Relaxed structures from a DFT study of interstitial H at the coincidence interface of C54 TiSi2(001) with two sheets of graphene

They can include metastable forms and reference structures, such as a clean host or a free molecule. Learned potentials proposed many of the starting structures, and made any amorphous part.

A periodic cell (HSi64Ti32), relaxed in r2SCAN+rVV10:
97
Lattice="9.5415 0 0 4.7707 8.214 8.507 4.7707 -8.214 8.507" pbc="T T T"
Si 8.272 -0.753 2.063
Si 3.531 -0.709 2.096
Ti 5.918 0.624 2.093
Ti 10.683 0.615 2.115
Si 3.533 1.961 2.087
H 9.322 1.159 3.198
Si 4.721 -2.76 4.22
Si 9.491 -2.809 4.214
Ti 7.114 -1.418 4.218
Ti 11.873 -1.424 4.222
Si 4.721 -0.095 4.221
Si 7.068 1.357 4.242
Si 11.908 1.356 4.229
Ti 4.72 2.686 4.221
Ti 9.488 2.689 4.214
Si 7.098 4.023 4.219
Si 11.882 4.019 4.223
Si 9.506 -0.259 4.273
Si 8.293 -4.819 6.344
Si 13.072 -4.811 6.344
Ti 5.915 -3.484 6.344
Ti 10.686 -3.487 6.348
Si 13.075 -2.149 6.347
Si 5.916 -0.706 6.347
Ti 8.302 0.62 6.345
Si 10.686 1.955 6.34
Si 8.296 3.402 6.345
Si 13.07 3.402 6.348
Ti 5.912 4.734 6.346
Ti 10.682 4.732 6.345
Si 8.297 6.065 6.347
Si 13.068 6.07 6.347
Si 8.301 -2.155 6.351
Si 10.714 -0.699 6.378
Ti 13.075 0.623 6.354
Si 5.905 1.966 6.356
Si 9.488 -6.868 8.474
Si 14.25 -6.86 8.492
Ti 7.102 -5.531 8.473
Ti 11.863 -5.52 8.456
Si 9.48 -4.199 8.466
Si 14.262 -4.197 8.468
Si 7.102 -2.755 8.472
Si 11.875 -2.754 8.474
Ti 9.491 -1.423 8.478
Ti 14.263 -1.421 8.475
Si 7.108 -0.091 8.471
Si 11.887 -0.087 8.487
Si 9.491 1.347 8.473
Si 14.262 1.347 8.479
Ti 7.109 2.683 8.473
Ti 11.877 2.685 8.473
Si 9.491 4.013 8.471
Si 14.265 4.014 8.471
Si 7.108 5.453 8.472
Si 11.873 5.451 8.471
Ti 9.488 6.79 8.475
Ti 14.263 6.789 8.471
Si 7.102 8.116 8.472
Si 11.868 8.125 8.465
Si 12.982 -6.176 10.577
Si 10.663 -4.794 10.592
Si 15.469 -4.791 10.596
Ti 8.296 -3.48 10.598
Ti 13.07 -3.481 10.599
Si 10.683 -2.142 10.602
Si 15.456 -2.144 10.6
Si 8.298 -0.705 10.602
Si 13.072 -0.709 10.606
Ti 10.682 0.624 10.601
Ti 15.455 0.623 10.6
Si 8.3 1.958 10.599
Si 13.068 1.959 10.6
Si 10.681 3.398 10.599
Si 15.457 3.394 10.6
Ti 8.299 4.728 10.599
Ti 13.067 4.72 10.592
Si 10.681 6.059 10.598
Si 15.458 6.052 10.593
Si 9.487 -2.755 12.729
Si 14.261 -2.751 12.728
Ti 11.875 -1.421 12.729
Ti 16.646 -1.422 12.73
Si 9.489 -0.092 12.727
Si 14.262 -0.091 12.727
Si 11.874 1.346 12.729
Si 16.648 1.345 12.727
Ti 9.491 2.683 12.727
Ti 14.261 2.678 12.726
Si 11.872 4.012 12.724
Si 16.651 4.009 12.726
Si 15.452 1.957 14.847
Si 10.681 -0.704 14.854
Si 15.451 -0.709 14.854
Ti 13.067 0.622 14.853
Ti 17.84 0.626 14.856
Si 10.681 1.957 14.857

A periodic cell (HSi64Ti32), relaxed in r2SCAN+rVV10:
97
Lattice="9.5415 0 0 4.7707 8.214 8.507 4.7707 -8.214 8.507" pbc="T T T"
Si 3.654 -1.394 2.128
Si 8.422 -1.395 2.128
Ti 1.269 -0.06 2.129
Ti 6.037 -0.057 2.129
Si 3.654 1.273 2.128
Si 8.425 1.272 2.134
Ti 9.62 -2.108 4.248
Si 2.464 -3.441 4.255
Si 7.229 -3.434 4.251
Ti 4.846 -2.116 4.254
Si 2.465 -0.78 4.253
Si 7.23 -0.776 4.255
Si 4.846 0.66 4.256
Si 9.62 0.659 4.257
Ti 2.463 1.988 4.257
Ti 7.232 1.989 4.255
Si 4.848 3.324 4.257
Si 9.616 3.327 4.261
Si 3.654 -5.5 6.385
Si 8.41 -5.337 6.438
Ti 6.044 -4.166 6.385
Ti 10.802 -4.171 6.38
Si 3.653 -2.835 6.382
Si 8.425 -2.785 6.376
Si 6.035 -1.391 6.383
Si 10.814 -1.393 6.38
Ti 3.655 -0.058 6.384
Ti 8.426 -0.053 6.382
Si 6.038 1.274 6.382
Si 10.812 1.273 6.384
Si 3.656 2.711 6.384
Si 8.424 2.71 6.384
Ti 6.041 4.047 6.386
Ti 10.812 4.045 6.386
Si 3.658 5.374 6.384
Si 8.425 5.369 6.382
Si 7.231 -7.551 8.504
Si 12.012 -7.562 8.519
Ti 4.841 -6.225 8.516
Ti 9.614 -6.222 8.508
Si 7.203 -4.896 8.541
Si 12.001 -4.89 8.509
Si 4.842 -3.447 8.511
Si 9.616 -3.441 8.514
Ti 7.23 -2.114 8.511
Ti 12.001 -2.118 8.507
Si 4.845 -0.785 8.506
Si 9.623 -0.777 8.506
Si 7.236 0.66 8.504
Si 12.006 0.66 8.514
Ti 4.846 1.986 8.512
Ti 9.62 1.99 8.509
Si 7.236 3.327 8.509
Si 12.007 3.322 8.509
Si 4.849 4.762 8.511
Si 9.62 4.767 8.51
Ti 7.234 6.095 8.507
Ti 12.004 6.092 8.509
Si 4.847 7.43 8.51
Si 9.621 7.43 8.507
Si 10.808 -5.503 10.636
Ti 8.426 -4.166 10.641
Ti 13.196 -4.168 10.638
Si 6.041 -2.84 10.636
Si 10.814 -2.84 10.634
Si 8.435 -1.396 10.629
Si 13.195 -1.398 10.632
Ti 6.054 -0.069 10.619
Ti 10.815 -0.059 10.636
Si 8.427 1.273 10.636
Si 6.048 2.708 10.629
Si 10.813 2.717 10.636
Ti 8.429 4.048 10.637
Ti 13.195 4.05 10.634
Si 6.042 5.382 10.633
Si 10.808 5.38 10.634
Si 6.029 -5.508 10.651
Si 13.206 1.265 10.654
Si 14.474 0.578 12.741
Si 14.416 3.371 12.732
Si 7.234 -3.454 12.766
Si 12.002 -3.452 12.764
Ti 9.62 -2.122 12.761
Ti 14.387 -2.121 12.762
Si 7.254 -0.802 12.754
Si 11.989 -0.805 12.757
Si 9.613 0.658 12.758
Ti 7.227 1.989 12.763
Ti 12.003 1.998 12.784
Si 9.614 3.328 12.764
H 13.365 1.463 13.867
Si 10.805 -1.401 14.894
Si 15.589 -1.404 14.89
Ti 8.426 -0.061 14.891
Ti 13.2 -0.065 14.884
Si 10.779 1.263 14.898
Si 15.617 1.262 14.91

A periodic cell (HSi64Ti32), relaxed in r2SCAN+rVV10:
97
Lattice="9.5415 0 0 4.7707 8.214 8.507 4.7707 -8.214 8.507" pbc="T T T"
Si 4.961 0.633 0.713
Si 9.744 0.629 0.718
Si 3.768 -1.424 2.85
Si 8.549 -1.434 2.834
Si 6.159 0.012 2.839
Si 10.933 0.012 2.842
Ti 3.775 1.344 2.84
Ti 8.545 1.342 2.839
Si 6.16 2.675 2.841
Si 10.931 2.68 2.842
Si 4.971 -3.481 4.966
Si 9.75 -3.477 4.981
Si 7.354 -2.043 4.967
Si 12.125 -2.043 4.973
Ti 4.972 -0.707 4.967
Ti 9.74 -0.705 4.967
Si 7.354 0.623 4.965
Si 12.128 0.624 4.965
Si 4.971 2.063 4.966
Si 9.737 2.062 4.965
Ti 7.352 3.4 4.968
Ti 12.127 3.399 4.965
Si 4.966 4.726 4.966
Si 9.731 4.735 4.959
Si 8.546 -5.532 7.096
Si 13.319 -5.534 7.094
Si 6.161 -4.095 7.096
Si 10.935 -4.099 7.1
Ti 8.546 -2.766 7.095
Ti 13.318 -2.767 7.094
Si 6.163 -1.431 7.093
Si 10.931 -1.431 7.094
Si 8.544 0.008 7.093
Si 13.32 0.004 7.094
Ti 6.162 1.338 7.093
Ti 10.93 1.33 7.087
Si 8.545 2.669 7.092
Si 13.322 2.662 7.088
Si 6.165 4.114 7.097
Si 10.906 4.071 7.065
Ti 8.552 5.448 7.094
Ti 13.317 5.439 7.116
Si 6.167 6.785 7.089
H 11.954 5.981 8.198
Si 7.35 -6.145 9.223
Si 12.124 -6.141 9.222
Ti 9.738 -4.811 9.224
Ti 14.509 -4.812 9.224
Si 7.352 -3.482 9.221
Si 12.125 -3.481 9.221
Si 9.737 -2.044 9.223
Si 14.511 -2.045 9.221
Ti 7.354 -0.707 9.222
Ti 12.125 -0.712 9.22
Si 9.736 0.622 9.218
Si 14.514 0.619 9.22
Si 12.125 2.015 9.216
Si 7.355 2.064 9.221
Ti 9.748 3.406 9.219
Ti 14.507 3.4 9.223
Si 7.354 4.729 9.223
Si 9.702 6.181 9.243
Si 14.541 6.18 9.23
Ti 7.353 7.51 9.222
Ti 12.121 7.513 9.215
Si 12.14 4.565 9.275
Si 8.544 -4.094 11.348
Si 13.315 -4.099 11.348
Ti 10.93 -2.767 11.348
Si 13.315 -1.433 11.341
Si 10.927 0.005 11.345
Si 15.706 0.013 11.346
Ti 8.549 1.34 11.346
Ti 13.32 1.337 11.349
Si 15.708 2.675 11.349
Si 8.55 4.118 11.348
Ti 10.936 5.445 11.345
Ti 15.703 -2.764 11.35
Si 8.544 -1.433 11.351
Si 10.934 2.669 11.352
Si 13.348 4.126 11.38
Ti 15.709 5.447 11.355
Si 12.122 -2.044 13.475
Si 16.884 -2.035 13.494
Ti 9.736 -0.707 13.475
Ti 14.497 -0.696 13.458
Si 12.114 0.626 13.467
Si 16.896 0.627 13.47
Si 9.736 2.069 13.474
Si 14.509 2.07 13.475
Ti 12.125 3.401 13.479
Ti 16.896 3.403 13.476
Si 15.616 -1.352 15.579
Si 13.297 0.031 15.593
Si 18.103 0.033 15.597
Ti 10.93 1.344 15.6
Ti 15.704 1.343 15.601

A periodic cell (HSi64Ti32), relaxed in r2SCAN+rVV10:
97
Lattice="9.5415 0 0 4.7707 8.214 8.507 4.7707 -8.214 8.507" pbc="T T T"
Si 8.296 -1.147 1.958
Si 3.511 -0.984 2.011
Si 1.157 0.467 2.006
Si 5.861 0.468 1.993
Ti 3.51 1.791 2.013
Ti 8.278 1.796 2.018
H 8.111 0.264 3.035
Si 9.477 -3.05 4.146
Si 4.701 -3.043 4.142
Si 2.322 -1.598 4.139
Ti 4.709 -0.259 4.14
Ti 9.475 -0.268 4.119
Si 11.864 1.073 4.145
Si 4.682 2.533 4.149
Si 9.488 2.534 4.146
Ti 7.09 3.852 4.141
Ti 11.858 3.852 4.142
Si 7.062 -1.64 4.171
Si 7.003 1.153 4.162
Si 8.271 0.465 6.249
Si 8.285 -5.089 6.268
Si 13.053 -5.09 6.269
Si 5.894 -3.651 6.27
Si 10.669 -3.65 6.27
Ti 8.283 -2.32 6.269
Ti 13.049 -2.319 6.266
Si 5.889 -0.978 6.274
Si 10.665 -0.987 6.268
Si 13.05 0.457 6.268
Ti 5.882 1.799 6.284
Ti 10.663 1.789 6.267
Si 8.282 3.128 6.271
Si 13.042 3.127 6.274
Si 5.895 4.571 6.268
Si 10.664 4.57 6.269
Ti 8.282 5.899 6.265
Ti 13.051 5.896 6.262
Si 9.466 -7.136 8.384
Si 14.247 -7.146 8.399
Si 7.089 -5.7 8.393
Si 11.856 -5.699 8.396
Ti 9.473 -4.362 8.394
Ti 14.244 -4.364 8.396
Si 7.087 -3.032 8.392
Si 11.857 -3.037 8.393
Si 9.47 -1.592 8.395
Si 14.242 -1.597 8.394
Ti 7.09 -0.256 8.391
Ti 11.858 -0.259 8.394
Si 9.471 1.07 8.389
Si 14.242 1.07 8.399
Si 7.091 2.515 8.397
Si 11.854 2.508 8.398
Ti 4.706 3.845 8.392
Ti 9.477 3.848 8.396
Si 7.094 5.177 8.393
Si 11.861 5.171 8.389
Si 4.734 6.627 8.363
Si 9.476 6.62 8.394
Ti 7.095 7.955 8.387
Ti 11.863 7.953 8.396
Si 5.901 -5.083 10.516
Si 10.659 -5.08 10.52
Si 8.278 -3.644 10.52
Si 13.052 -3.639 10.521
Ti 10.665 -2.315 10.518
Ti 15.436 -2.317 10.518
Si 8.28 -0.981 10.519
Si 13.053 -0.979 10.519
Si 10.665 0.457 10.519
Si 15.439 0.456 10.521
Ti 8.281 1.788 10.52
Ti 13.052 1.783 10.521
Si 5.901 3.121 10.52
Si 10.664 3.123 10.523
Si 13.053 4.515 10.527
Si 8.283 4.566 10.521
Ti 10.675 5.902 10.523
Ti 15.434 5.896 10.519
Si 9.473 -3.03 12.645
Si 14.246 -3.032 12.646
Si 11.862 -1.597 12.643
Si 16.629 -1.593 12.646
Ti 9.473 -0.258 12.646
Ti 14.246 -0.259 12.648
Si 11.857 1.071 12.646
Si 16.631 1.071 12.647
Si 9.471 2.51 12.65
Si 14.247 2.506 12.648
Ti 16.631 3.846 12.649
Ti 11.858 3.838 12.655
Si 10.678 -0.976 14.759
Si 15.44 -0.981 14.775
Si 13.053 0.458 14.769
Si 17.824 0.458 14.775
Ti 10.667 1.79 14.774
Ti 15.44 1.787 14.774

A periodic cell (HSi64Ti32), relaxed in r2SCAN+rVV10:
97
Lattice="9.5415 0 0 4.7707 8.214 8.507 4.7707 -8.214 8.507" pbc="T T T"
Si 3.648 -0.722 2.069
Si 8.406 -0.719 2.073
Si 1.257 0.722 2.074
Si 6.025 0.718 2.072
Si 4.84 -2.781 4.205
Si 9.521 -2.7 4.222
Si 2.464 -1.318 4.206
Si 7.199 -1.32 4.209
Ti 4.833 -0.001 4.202
Ti 9.607 -0.001 4.201
Si 2.451 1.33 4.199
Si 7.22 1.331 4.197
Si 4.834 2.768 4.199
Si 9.608 2.764 4.195
Si 3.64 -4.84 6.328
Si 8.405 -4.831 6.334
Si 6.026 -3.396 6.328
Si 10.788 -3.388 6.309
Ti 3.638 -2.064 6.327
Ti 8.399 -2.054 6.343
Si 6.018 -0.726 6.333
Si 10.799 -0.724 6.331
Si 3.639 0.717 6.329
Si 8.412 0.718 6.327
Ti 6.027 2.043 6.322
Ti 10.799 2.046 6.325
Si 3.645 3.38 6.328
Si 8.424 3.386 6.312
Si 6.028 4.819 6.328
Si 10.799 4.819 6.322
Si 11.988 -2.783 8.449
Si 4.837 1.318 8.449
Si 7.251 2.774 8.422
Ti 9.612 4.102 8.447
Si 11.982 5.439 8.444
Si 4.833 -6.89 8.453
Si 9.604 -6.885 8.452
Si 7.217 -5.45 8.454
Si 11.988 -5.445 8.455
Ti 4.833 -4.112 8.454
Ti 9.607 -4.109 8.451
Si 7.218 -2.783 8.459
Si 4.83 -1.345 8.457
Si 9.608 -1.337 8.457
Ti 7.223 -0.008 8.452
Ti 11.994 -0.005 8.456
Si 9.611 1.324 8.452
Si 11.993 2.767 8.454
Ti 4.839 4.1 8.455
Si 7.222 5.428 8.459
Si 4.832 6.876 8.456
Si 9.606 6.875 8.453
Si 6.044 3.213 10.524
Ti 8.412 -6.17 10.577
Ti 13.182 -6.168 10.578
Si 6.029 -4.832 10.579
Si 10.797 -4.834 10.579
Si 8.415 -3.397 10.581
Si 13.182 -3.396 10.579
Ti 6.027 -2.07 10.581
Ti 10.798 -2.065 10.579
Si 8.418 -0.732 10.58
Si 13.181 -0.729 10.583
Si 6.028 0.661 10.587
Si 10.8 0.713 10.581
Ti 8.409 2.043 10.578
Ti 13.192 2.049 10.583
Si 10.799 3.377 10.578
Si 8.445 4.829 10.572
Si 13.148 4.829 10.56
Ti 6.024 6.156 10.586
Ti 10.798 6.153 10.579
H 15.399 4.626 11.603
Ti 7.221 -4.112 12.708
Ti 11.99 -4.111 12.706
Si 9.607 -2.782 12.707
Si 14.374 -2.781 12.706
Si 7.222 -1.347 12.709
Si 11.988 -1.343 12.71
Ti 9.607 -0.007 12.709
Ti 14.375 -0.015 12.715
Si 7.223 1.311 12.712
Si 11.989 1.318 12.708
Si 14.349 2.72 12.738
Si 9.609 2.764 12.706
Ti 7.221 4.094 12.686
Ti 11.996 4.102 12.707
Ti 8.416 -2.065 14.834
Ti 13.184 -2.063 14.834
Si 10.799 -0.729 14.835
Si 15.573 -0.728 14.835
Si 8.415 0.712 14.836
Si 13.181 0.71 14.837
Ti 10.795 2.043 14.833
Ti 15.57 2.042 14.836
Ti 11.99 -0.003 16.963
Ti 16.761 -0.001 16.961

A periodic cell (C48HSi42Ti21), relaxed in r2SCAN+rVV10 with the first 33 atoms held:
112
Lattice="7.103 4.1253 0 -7.1453 4.1253 0 0.7723 -0.3913 22.6461" pbc="T T T"
C 6.3 3.184 16.144
C 0.373 1.12 16.191
C 2.747 1.121 16.25
C -0.817 1.809 16.179
C 1.558 1.809 16.234
C 3.932 1.809 16.219
C -0.826 3.184 16.191
C 1.55 3.184 16.238
C 3.924 3.184 16.204
C -2.015 3.872 16.206
C 0.36 3.873 16.208
C 2.735 3.872 16.236
C 5.109 3.873 16.162
C 7.485 3.872 16.178
C -2.023 5.246 16.186
C 0.351 5.247 16.192
C 5.1 5.247 16.18
C -0.837 5.934 16.155
C 1.536 5.935 16.239
C 3.912 5.934 16.238
C 1.527 7.309 16.238
C -3.199 3.184 16.254
C -4.39 3.873 16.267
C 2.726 5.246 16.253
Ti 2.7 6.632 19.547
Si 2.602 1.173 19.602
Ti 0.351 2.51 19.553
Ti 5.094 2.506 19.554
Si -1.908 3.836 19.601
Si 2.838 3.839 19.601
Si 7.571 3.85 19.591
Si 0.211 5.307 19.597
Si 4.976 5.291 19.595
Ti 0.774 0.826 1.178
Si -1.568 2.207 1.183
Si 3.179 2.206 1.176
Si -4.026 3.569 1.176
Si 0.72 3.574 1.177
Si 5.475 3.569 1.185
Ti -1.622 4.952 1.18
Ti 3.129 4.952 1.181
Si 0.782 6.334 1.178
Si -0.446 1.489 3.3
Ti -2.8 2.879 3.29
Ti 1.949 2.892 3.285
Si -5.147 4.276 3.293
Si -0.401 4.281 3.302
Si 4.349 4.279 3.303
Si -2.847 5.615 3.299
Si 1.898 5.617 3.299
Ti -0.445 7.005 3.304
Si 1.916 1.507 5.395
Ti -0.432 2.88 5.411
Ti 4.331 2.888 5.414
Si -2.747 4.267 5.401
Si 1.968 4.293 5.427
Si 6.702 4.269 5.435
Si 4.274 5.606 5.441
Ti 1.932 7.011 5.421
Si -0.448 5.612 5.452
Si 0.769 2.225 7.52
Si 3.061 3.418 7.506
Si -6.29 3.698 7.508
Ti -3.98 4.958 7.511
Si -1.671 6.258 7.517
Si -3.923 2.352 7.562
Si -1.642 3.471 7.57
Ti 5.49 4.895 7.593
Ti 0.777 4.965 7.614
Si 3.012 4.912 9.366
Si -0.287 6.934 9.361
Ti 0.798 0.964 9.73
Si 3.243 2.111 9.743
Si -1.548 2.202 9.719
Si 0.61 3.509 9.685
Ti -1.648 4.855 9.69
Si -4.09 3.771 9.755
Ti 5.02 3.926 10.725
H -0.06 4.468 10.773
C 6.247 4.558 12.716
C 0.336 1.128 12.785
C 5.069 2.49 12.813
C 3.871 3.184 12.845
C 6.258 3.179 12.799
C 5.049 5.253 12.794
C 1.518 0.434 12.885
C -2.059 2.502 12.937
C 0.319 2.496 12.938
C 3.863 4.562 12.87
C -2.069 5.239 12.95
C 0.302 6.617 12.949
C 2.7 1.124 12.964
C 2.687 2.494 12.958
C -3.245 3.184 13.017
C -0.874 3.182 13.002
C 1.502 3.183 13.02
C -3.254 4.557 13
C -0.881 4.556 13.044
C 2.673 5.25 13.021
C 2.668 6.621 13.033
C 1.481 7.307 12.967
C 1.494 4.561 13.082
C 0.306 5.25 13.07
Si 1.551 1.836 21.708
Si -0.862 3.164 21.708
Si 3.888 3.166 21.707
Ti -3.229 4.561 21.658
Ti 1.521 4.564 21.657
Ti 6.271 4.562 21.669
Si -0.845 5.959 21.707
Si 3.907 5.955 21.7
Si 1.489 7.294 21.7

A periodic cell (C48HSi42Ti21), relaxed in r2SCAN+rVV10 with the first 33 atoms held:
112
Lattice="7.103 4.1253 0 -7.1453 4.1253 0 0.7723 -0.3913 22.6461" pbc="T T T"
C 6.3 3.184 16.144
C 0.373 1.12 16.191
C 2.747 1.121 16.25
C -0.817 1.809 16.179
C 1.558 1.809 16.234
C 3.932 1.809 16.219
C -0.826 3.184 16.191
C 1.55 3.184 16.238
C 3.924 3.184 16.204
C -2.015 3.872 16.206
C 0.36 3.873 16.208
C 2.735 3.872 16.236
C 5.109 3.873 16.162
C 7.485 3.872 16.178
C -2.023 5.246 16.186
C 0.351 5.247 16.192
C 5.1 5.247 16.18
C -0.837 5.934 16.155
C 1.536 5.935 16.239
C 3.912 5.934 16.238
C 1.527 7.309 16.238
C -3.199 3.184 16.254
C -4.39 3.873 16.267
C 2.726 5.246 16.253
Ti 2.7 6.632 19.547
Si 2.602 1.173 19.602
Ti 0.351 2.51 19.553
Ti 5.094 2.506 19.554
Si -1.908 3.836 19.601
Si 2.838 3.839 19.601
Si 7.571 3.85 19.591
Si 0.211 5.307 19.597
Si 4.976 5.291 19.595
Ti 0.769 0.828 1.178
Si -1.575 2.208 1.182
Si 3.174 2.211 1.18
Si -4.034 3.572 1.175
Si 0.717 3.574 1.183
Si 5.471 3.569 1.186
Ti -1.627 4.953 1.181
Ti 3.122 4.955 1.179
Si 0.775 6.338 1.182
Si -0.452 1.496 3.3
Ti -2.806 2.886 3.288
Ti 1.945 2.896 3.3
Si -5.151 4.285 3.297
Si -0.409 4.284 3.306
Si 4.345 4.284 3.296
Si -2.854 5.612 3.298
Si 1.895 5.624 3.298
Ti -0.451 7.01 3.312
Si 1.92 1.503 5.411
Ti -0.44 2.882 5.413
Ti 4.327 2.89 5.402
Si -2.755 4.275 5.409
Si 1.95 4.304 5.442
Si 6.691 4.282 5.438
Si 4.269 5.611 5.43
Ti 1.917 7.015 5.42
Si -0.457 5.614 5.465
Si 0.758 2.252 7.538
Si -3.906 2.361 7.513
Si 3.073 3.453 7.488
Si -6.299 3.708 7.523
Si -1.682 6.275 7.51
Si -1.633 3.487 7.565
Ti 5.481 4.91 7.603
Ti -3.982 4.979 7.551
Ti 0.763 4.993 7.653
Si 3.1 4.981 9.338
Si -0.319 6.942 9.37
Si 0.605 3.449 9.625
Ti 0.789 0.95 9.719
Si 3.183 2.219 9.731
Ti -1.717 4.87 9.665
Si -1.577 2.223 9.755
Si -4.131 3.762 9.792
Ti 5.02 3.955 10.745
H -3.193 4.789 10.741
C 6.285 4.552 12.73
C 0.376 1.117 12.813
C 5.088 5.245 12.828
C -2.042 6.609 12.813
C -0.851 7.298 12.768
C 0.358 2.488 12.891
C -0.837 3.176 12.916
C 3.909 3.177 12.873
C -0.845 4.549 12.898
C 3.902 4.554 12.893
C -2.035 5.232 12.939
C 0.345 5.241 12.895
C 0.342 6.611 12.874
C 1.555 0.427 12.968
C -2.022 2.496 12.952
C 2.724 2.485 12.991
C 1.54 3.175 12.964
C 1.531 4.553 12.961
C 2.71 5.245 12.997
C 1.517 7.298 13.002
C 2.737 1.116 13.07
C -3.206 3.178 13.094
C -3.214 4.551 13.101
C 2.705 6.613 13.075
Si 1.551 1.837 21.709
Si -0.86 3.166 21.707
Si 3.886 3.168 21.709
Ti -3.229 4.564 21.658
Ti 1.521 4.565 21.66
Ti 6.271 4.562 21.67
Si -0.846 5.959 21.708
Si 3.905 5.956 21.701
Si 1.489 7.297 21.7

A periodic cell (C48HSi42Ti21), relaxed in r2SCAN+rVV10 with the first 33 atoms held:
112
Lattice="7.103 4.1253 0 -7.1453 4.1253 0 0.7723 -0.3913 22.6461" pbc="T T T"
C 6.3 3.184 16.144
C 0.373 1.12 16.191
C 2.747 1.121 16.25
C -0.817 1.809 16.179
C 1.558 1.809 16.234
C 3.932 1.809 16.219
C -0.826 3.184 16.191
C 1.55 3.184 16.238
C 3.924 3.184 16.204
C -2.015 3.872 16.206
C 0.36 3.873 16.208
C 2.735 3.872 16.236
C 5.109 3.873 16.162
C 7.485 3.872 16.178
C -2.023 5.246 16.186
C 0.351 5.247 16.192
C 5.1 5.247 16.18
C -0.837 5.934 16.155
C 1.536 5.935 16.239
C 3.912 5.934 16.238
C 1.527 7.309 16.238
C -3.199 3.184 16.254
C -4.39 3.873 16.267
C 2.726 5.246 16.253
Ti 2.7 6.632 19.547
Si 2.602 1.173 19.602
Ti 0.351 2.51 19.553
Ti 5.094 2.506 19.554
Si -1.908 3.836 19.601
Si 2.838 3.839 19.601
Si 7.571 3.85 19.591
Si 0.211 5.307 19.597
Si 4.976 5.291 19.595
Ti 0.77 0.833 1.178
Si -1.574 2.213 1.187
Si 3.175 2.215 1.182
Si -4.032 3.575 1.179
Si 0.717 3.579 1.183
Si 5.472 3.575 1.189
Ti -1.627 4.958 1.183
Ti 3.123 4.96 1.183
Si 0.776 6.344 1.183
Si -0.445 1.502 3.303
Ti -2.802 2.894 3.297
Ti 1.948 2.905 3.296
Si -5.148 4.292 3.297
Si -0.404 4.292 3.306
Si 4.345 4.29 3.302
Si -2.852 5.623 3.305
Si 1.896 5.635 3.299
Ti -0.45 7.017 3.314
Si 1.908 1.511 5.4
Ti -0.438 2.886 5.416
Ti 4.325 2.9 5.414
Si -2.759 4.28 5.421
Si 1.948 4.314 5.435
Si 6.691 4.286 5.446
Si 4.276 5.614 5.431
Ti 1.922 7.025 5.426
Si -0.456 5.62 5.46
Si -3.912 2.347 7.536
Si 0.775 2.26 7.543
Si 3.041 3.451 7.487
Si -6.298 3.708 7.519
Ti -3.996 4.969 7.547
Si -1.684 6.251 7.516
Si -1.624 3.485 7.576
Ti 5.464 4.9 7.611
Ti 0.75 4.985 7.645
Si 3.067 4.923 9.378
Si -0.32 6.945 9.352
Si 0.52 3.472 9.609
Si 3.317 2.141 9.714
Si -4.103 3.62 9.708
Ti -1.688 4.85 9.696
Ti 0.839 0.954 9.763
Si -1.637 2.208 9.767
H 2.233 1.638 10.772
Ti 5.047 3.923 10.76
C -1.992 6.537 12.715
C -0.798 7.223 12.744
C -0.792 4.472 12.773
C 6.337 4.476 12.76
C -1.988 5.153 12.754
C 0.398 5.165 12.85
C 5.139 5.168 12.846
C 0.427 1.041 12.866
C -1.971 2.421 12.919
C 0.408 2.414 12.914
C -0.785 3.101 12.872
C 3.959 3.102 12.851
C 3.952 4.478 12.919
C 0.395 6.535 12.858
C 2.777 2.41 13.004
C -3.156 3.103 13.034
C 1.591 3.102 12.998
C -5.54 4.475 13.023
C -3.164 4.475 12.968
C 1.58 4.479 12.983
C 2.761 5.169 13.035
C 1.567 7.223 13.027
C -4.354 5.166 13.061
C 2.758 6.538 13.088
Si 1.553 1.841 21.709
Si -0.859 3.17 21.709
Si 3.888 3.172 21.709
Ti -3.226 4.569 21.661
Ti 1.522 4.57 21.66
Ti 6.273 4.567 21.673
Si -0.844 5.964 21.709
Si 3.907 5.96 21.701
Si 1.492 7.301 21.7
